Relaxed structures: Cmcm ZrGe2(010) on Fm-3m Co2FeAl(110)

3 cells of ZrGe2(010) on 2 of Co2FeAl(110), with [100] along [1-10]; the film is strained by +4.7% and +0.0% in the plane and −1.7% along its normal. The learned potential PET-MAD placed the film on the substrate, for up to three pairs of terminations. DFT then relaxed up to 6 Å on each side of the interface, with the rest of the substrate held and the rest of the film rigid, and the same atoms of each slab alone.

The interface (12 Al, 24 Co, 12 Fe, 24 Ge and 12 Zr atoms), relaxed in r2SCAN+rVV10:
84
Lattice="3.9907 0 0 0 11.2874 0 0 0 38.4" pbc="T T F"
Al 1.995 0 6.737
Co 0 1.411 6.737
Fe 1.995 2.822 6.737
Co 0 4.233 6.737
Al 1.995 5.644 6.737
Co 0 7.055 6.737
Fe 1.995 8.465 6.737
Co 0 9.877 6.737
Fe 0 0 8.732
Co 1.995 1.411 8.732
Al 0 2.822 8.732
Co 1.995 4.233 8.732
Fe 0 5.644 8.732
Co 1.995 7.055 8.732
Al 0 8.465 8.732
Co 1.995 9.877 8.732
Al 1.995 0 10.728
Co 0 1.411 10.728
Fe 1.995 2.822 10.728
Co 0 4.233 10.728
Al 1.995 5.644 10.728
Co 0 7.055 10.728
Fe 1.995 8.465 10.728
Co 0 9.877 10.728
Fe 0.003 0 12.721
Co 1.991 1.406 12.734
Al 3.987 2.818 12.724
Co 1.991 4.229 12.722
Fe 3.983 5.644 12.713
Co 1.992 7.058 12.723
Al 3.988 8.47 12.725
Co 1.991 9.881 12.735
Co 0.016 1.393 14.734
Fe 1.996 2.826 14.721
Co 3.963 4.245 14.717
Al 1.964 5.642 14.703
Co 3.966 7.042 14.719
Fe 2.001 8.462 14.724
Co 0.018 9.893 14.738
Al 2.022 11.285 14.753
Al 0.024 2.814 16.633
Al 0.042 8.474 16.636
Fe 0.167 0.001 16.74
Co 1.891 4.263 16.72
Fe 3.854 5.644 16.737
Co 1.904 7.021 16.715
Co 2.075 1.441 16.789
Co 2.087 9.845 16.815
Ge 2.634 0.033 18.67
Ge 2.944 3.846 18.737
Ge 2.906 7.549 18.737
Zr 0.793 1.919 19.423
Zr 0.769 9.459 19.433
Zr 0.989 5.69 19.45
Ge 0.827 0.046 21.615
Ge 2.819 1.918 21.583
Ge 0.875 3.807 21.61
Ge 2.888 5.689 21.596
Ge 0.87 7.571 21.613
Ge 2.809 9.459 21.59
Zr 2.845 0.045 23.78
Zr 2.845 3.808 23.78
Zr 2.845 7.57 23.78
Ge 0.849 1.927 24.456
Ge 0.849 5.689 24.456
Ge 0.849 9.452 24.456
Ge 0.851 0.046 26.201
Ge 0.851 3.808 26.201
Ge 0.851 7.571 26.201
Zr 2.846 1.927 26.882
Zr 2.846 5.69 26.882
Zr 2.846 9.452 26.882
Ge 2.847 0.044 29.098
Ge 0.853 1.927 29.062
Ge 2.847 3.806 29.098
Ge 0.853 5.689 29.062
Ge 2.847 7.569 29.098
Ge 0.853 9.452 29.062
Zr 0.846 0.046 31.21
Zr 0.846 3.809 31.21
Zr 0.846 7.571 31.21
Ge 2.844 1.93 31.69
Ge 2.844 5.693 31.69
Ge 2.844 9.455 31.69

The strained slab of Cmcm ZrGe2(010) alone (24 Ge and 12 Zr atoms), relaxed in r2SCAN+rVV10:
36
Lattice="3.9907 0 0 0 11.2874 0 0 0 25.92" pbc="T T F"
Ge 2.862 0.045 6.504
Ge 2.862 3.807 6.504
Ge 2.862 7.57 6.504
Zr 0.867 1.926 7.073
Zr 0.866 5.689 7.073
Zr 0.867 9.451 7.073
Ge 0.869 0.045 9.24
Ge 2.864 1.926 9.222
Ge 0.869 3.807 9.24
Ge 2.864 5.688 9.222
Ge 0.869 7.57 9.24
Ge 2.864 9.451 9.222
Zr 2.863 0.045 11.405
Zr 2.863 3.807 11.405
Zr 2.863 7.57 11.405
Ge 0.867 1.927 12.081
Ge 0.867 5.689 12.081
Ge 0.867 9.451 12.081
Ge 0.869 0.045 13.825
Ge 0.869 3.808 13.825
Ge 0.869 7.57 13.825
Zr 2.864 1.927 14.507
Zr 2.864 5.689 14.507
Zr 2.864 9.452 14.507
Ge 2.865 0.044 16.723
Ge 0.871 1.926 16.687
Ge 2.865 3.806 16.723
Ge 0.871 5.689 16.687
Ge 2.865 7.569 16.723
Ge 0.871 9.451 16.687
Zr 0.864 0.046 18.835
Zr 0.864 3.808 18.835
Zr 0.864 7.571 18.835
Ge 2.862 1.93 19.315
Ge 2.862 5.692 19.315
Ge 2.862 9.455 19.315

The interface (12 Al, 24 Co, 12 Fe, 24 Ge and 12 Zr atoms), relaxed in r2SCAN+rVV10:
84
Lattice="3.9907 0 0 0 11.2874 0 0 0 38.4" pbc="T T F"
Al 1.995 0 6.892
Co 0 1.411 6.892
Fe 1.995 2.822 6.892
Co 0 4.233 6.892
Al 1.995 5.644 6.892
Co 0 7.055 6.892
Fe 1.995 8.465 6.892
Co 0 9.877 6.892
Fe 0 0 8.887
Co 1.995 1.411 8.887
Al 0 2.822 8.887
Co 1.995 4.233 8.887
Fe 0 5.644 8.887
Co 1.995 7.055 8.887
Al 0 8.465 8.887
Co 1.995 9.877 8.887
Al 1.995 0 10.882
Co 0 1.411 10.882
Fe 1.995 2.822 10.882
Co 0 4.233 10.882
Al 1.995 5.644 10.882
Co 0 7.055 10.882
Fe 1.995 8.465 10.882
Co 0 9.877 10.882
Fe 3.986 0 12.86
Co 1.994 1.414 12.882
Al 3.989 2.828 12.869
Co 1.994 4.24 12.897
Fe 3.989 5.646 12.871
Co 1.993 7.051 12.901
Al 3.989 8.46 12.871
Co 1.994 9.869 12.889
Al 1.986 0 14.865
Co 3.983 1.404 14.869
Fe 1.993 2.819 14.878
Co 3.986 4.252 14.893
Al 1.987 5.653 14.916
Co 3.98 7.046 14.91
Fe 1.975 8.463 14.895
Co 3.979 9.884 14.867
Al 0.021 2.812 16.786
Fe 3.971 5.636 16.843
Al 3.934 8.501 16.794
Fe 0.004 11.282 16.814
Co 1.972 1.374 16.895
Co 2.006 4.226 16.945
Co 1.962 9.914 16.915
Co 1.969 7.048 17.041
Ge 0.943 1.501 19.032
Ge 1.239 5.359 18.995
Ge 1.197 9.004 19.039
Ge 2.912 10.961 18.963
Ge 2.942 3.424 19.054
Ge 3.158 7.165 19.09
Zr 3.027 1.536 21.16
Zr 3.148 5.313 21.213
Zr 3.13 9.048 21.18
Ge 1.094 3.417 21.891
Ge 1.145 7.182 21.916
Ge 1.088 10.942 21.892
Ge 1.094 1.537 23.67
Ge 1.094 5.3 23.67
Ge 1.094 9.062 23.67
Zr 3.089 3.419 24.351
Zr 3.089 7.181 24.351
Zr 3.089 10.944 24.351
Ge 3.084 1.536 26.526
Ge 1.093 3.417 26.513
Ge 3.084 5.298 26.526
Ge 1.093 7.179 26.513
Ge 3.084 9.06 26.526
Ge 1.093 10.942 26.513
Zr 1.091 1.536 28.656
Zr 1.091 5.298 28.656
Zr 1.091 9.061 28.656
Ge 3.086 3.418 29.45
Ge 3.086 7.18 29.45
Ge 3.086 10.943 29.45
Zr 1.089 3.414 31.437
Zr 1.089 7.177 31.437
Zr 1.089 10.939 31.437
Ge 3.085 1.533 31.566
Ge 3.085 5.296 31.566
Ge 3.085 9.058 31.566

The strained slab of Cmcm ZrGe2(010) alone (24 Ge and 12 Zr atoms), relaxed in r2SCAN+rVV10:
36
Lattice="3.9907 0 0 0 11.2874 0 0 0 25.6" pbc="T T F"
Ge 0.866 1.499 6.264
Ge 0.85 9.124 6.267
Ge 2.854 3.462 6.47
Ge 2.857 7.159 6.467
Ge 0.863 5.311 6.577
Ge 2.856 10.954 6.666
Zr 2.857 1.57 8.794
Zr 2.855 9.051 8.794
Zr 2.856 5.311 8.86
Ge 0.86 10.954 9.217
Ge 0.861 3.431 9.257
Ge 0.86 7.191 9.256
Ge 0.861 1.548 11.125
Ge 0.861 5.311 11.125
Ge 0.861 9.073 11.125
Zr 2.856 3.43 11.807
Zr 2.856 7.192 11.807
Zr 2.856 10.955 11.807
Ge 2.852 1.547 13.981
Ge 0.861 3.428 13.968
Ge 2.852 5.309 13.981
Ge 0.861 7.191 13.968
Ge 2.852 9.072 13.981
Ge 0.861 10.953 13.968
Zr 0.858 1.547 16.112
Zr 0.858 5.309 16.112
Zr 0.858 9.072 16.112
Ge 2.853 3.429 16.905
Ge 2.853 7.191 16.905
Ge 2.853 10.954 16.905
Zr 0.856 3.425 18.893
Zr 0.856 7.188 18.893
Zr 0.856 10.95 18.893
Ge 2.852 1.544 19.021
Ge 2.852 5.307 19.021
Ge 2.852 9.069 19.021

The interface (12 Al, 24 Co, 12 Fe, 24 Ge and 12 Zr atoms), relaxed in r2SCAN+rVV10:
84
Lattice="3.9907 0 0 0 11.2874 0 0 0 38.4" pbc="T T F"
Al 1.995 0 6.807
Co 0 1.411 6.807
Fe 1.995 2.822 6.807
Co 0 4.233 6.807
Al 1.995 5.644 6.807
Co 0 7.055 6.807
Fe 1.995 8.465 6.807
Co 0 9.877 6.807
Fe 0 0 8.803
Co 1.995 1.411 8.803
Al 0 2.822 8.803
Co 1.995 4.233 8.803
Fe 0 5.644 8.803
Co 1.995 7.055 8.803
Al 0 8.465 8.803
Co 1.995 9.877 8.803
Al 1.995 0 10.798
Co 0 1.411 10.798
Fe 1.995 2.822 10.798
Co 0 4.233 10.798
Al 1.995 5.644 10.798
Co 0 7.055 10.798
Fe 1.995 8.465 10.798
Co 0 9.877 10.798
Co 1.996 1.415 12.772
Al 0 2.827 12.783
Co 1.996 4.246 12.796
Fe 0.001 5.648 12.809
Co 1.996 7.054 12.819
Al 0.001 8.458 12.805
Co 1.996 9.86 12.789
Fe 0.001 11.286 12.779
Fe 1.996 2.822 14.734
Al 1.996 11.277 14.713
Co 0.001 1.409 14.779
Co 0.001 4.215 14.81
Al 1.997 5.651 14.837
Fe 1.997 8.473 14.831
Co 0.002 9.902 14.79
Co 0.002 7.062 14.853
Co 1.997 1.399 16.614
Fe 0.002 0.063 16.85
Co 1.998 4.16 16.8
Fe 0.004 5.565 16.76
Al 0.004 8.575 16.768
Co 1.998 9.999 16.784
Al 0.002 2.771 16.865
Co 2.001 7.056 16.956
Ge 0.015 7.04 18.905
Zr 2.01 1.468 19.031
Zr 2.011 5.189 19.131
Zr 2.01 8.945 19.125
Ge 0.015 10.86 19.507
Ge 0.016 3.32 19.645
Ge 0.017 5.269 21.338
Ge 0.016 8.935 21.283
Ge 0.016 1.427 21.412
Zr 2.011 3.327 22.071
Zr 2.012 7.1 22.059
Zr 2.011 10.846 22.056
Ge 2.01 1.448 24.228
Ge 0.018 3.33 24.215
Ge 2.01 5.211 24.228
Ge 0.018 7.092 24.215
Ge 2.01 8.973 24.228
Ge 0.018 10.855 24.215
Zr 0.017 1.449 26.391
Zr 0.017 5.212 26.391
Zr 0.017 8.974 26.391
Ge 2.012 3.331 27.067
Ge 2.012 7.094 27.067
Ge 2.012 10.856 27.067
Ge 2.007 1.447 28.949
Ge 2.007 5.21 28.949
Ge 2.007 8.972 28.949
Zr 0.013 3.328 29.329
Zr 0.013 7.09 29.329
Zr 0.013 10.853 29.329
Ge 0.017 1.453 31.607
Ge 2.007 3.328 31.604
Ge 0.017 5.215 31.607
Ge 2.007 7.091 31.604
Ge 0.017 8.978 31.607
Ge 2.007 10.853 31.604

The strained slab of Cmcm ZrGe2(010) alone (24 Ge and 12 Zr atoms), relaxed in r2SCAN+rVV10:
36
Lattice="3.9907 0 0 0 11.2874 0 0 0 25.6" pbc="T T F"
Ge 0.03 3.354 6.545
Ge 0.03 7.116 6.545
Ge 0.03 10.879 6.545
Zr 2.025 1.473 6.639
Zr 2.025 5.235 6.639
Zr 2.025 8.998 6.639
Ge 0.031 1.474 8.667
Ge 0.031 5.237 8.667
Ge 0.031 8.999 8.667
Zr 2.026 3.355 9.477
Zr 2.026 7.118 9.477
Zr 2.026 10.88 9.477
Ge 2.023 1.474 11.635
Ge 0.032 3.355 11.623
Ge 2.023 5.236 11.635
Ge 0.032 7.118 11.623
Ge 2.023 8.999 11.635
Ge 0.032 10.88 11.623
Zr 0.031 1.475 13.799
Zr 0.031 5.237 13.799
Zr 0.031 9 13.799
Ge 2.026 3.357 14.474
Ge 2.026 7.119 14.474
Ge 2.026 10.882 14.474
Ge 2.021 1.473 16.356
Ge 2.021 5.235 16.356
Ge 2.021 8.998 16.356
Zr 0.026 3.353 16.736
Zr 0.026 7.116 16.736
Zr 0.026 10.878 16.736
Ge 0.03 1.478 19.015
Ge 2.021 3.354 19.011
Ge 0.03 5.241 19.015
Ge 2.021 7.116 19.011
Ge 0.03 9.003 19.015
Ge 2.021 10.878 19.011
